Relaxed surfaces of Cu11S15GeZn3 (Cm)

Miller indices refer to the conventional cell with roughly a = 6.4 Å, b = 11.1 Å, c = 15.3 Å, beta = 98.0°. A slab's termination, or an adsorbate's site, needn't be the most stable one. Unless it was free, the lattice is the bulk crystal's, which may come from another functional.

A (001) slab (11 Cu, 1 Ge, 15 S and 3 Zn atoms), relaxed in r2SCAN with the first 6 atoms held:
30
Lattice="6.3931 0 0 3.1976 5.536 0 0 0 27.0015" pbc="T T F"
S 6.384 0.017 13.097
S 3.194 1.859 13.095
S 6.383 3.7 13.095
Zn 4.25 0.007 13.946
Zn 7.459 1.859 13.946
Zn 4.252 3.71 13.948
S 4.27 0.042 7.137
S 7.418 1.86 7.137
S 4.271 3.677 7.137
Cu 2.123 0.014 7.852
Ge 5.32 1.859 7.886
Cu 8.516 3.705 7.852
S 2.123 0.014 10.09
S 8.517 3.705 10.09
S 5.32 1.859 10.161
Cu 3.124 1.859 10.834
Cu 6.418 3.761 10.834
Cu 3.222 5.493 10.835
S 4.254 0.014 16.252
S 7.451 1.859 16.252
S 4.255 3.705 16.254
Cu 2.123 0.014 17.01
Cu 5.32 1.858 17.003
Cu 8.517 3.705 17.01
S 5.32 1.859 19.343
S 2.123 0.014 19.351
S 8.517 3.704 19.351
Cu 6.385 0.014 19.573
Cu 3.19 1.859 19.574
Cu 6.386 3.703 19.574
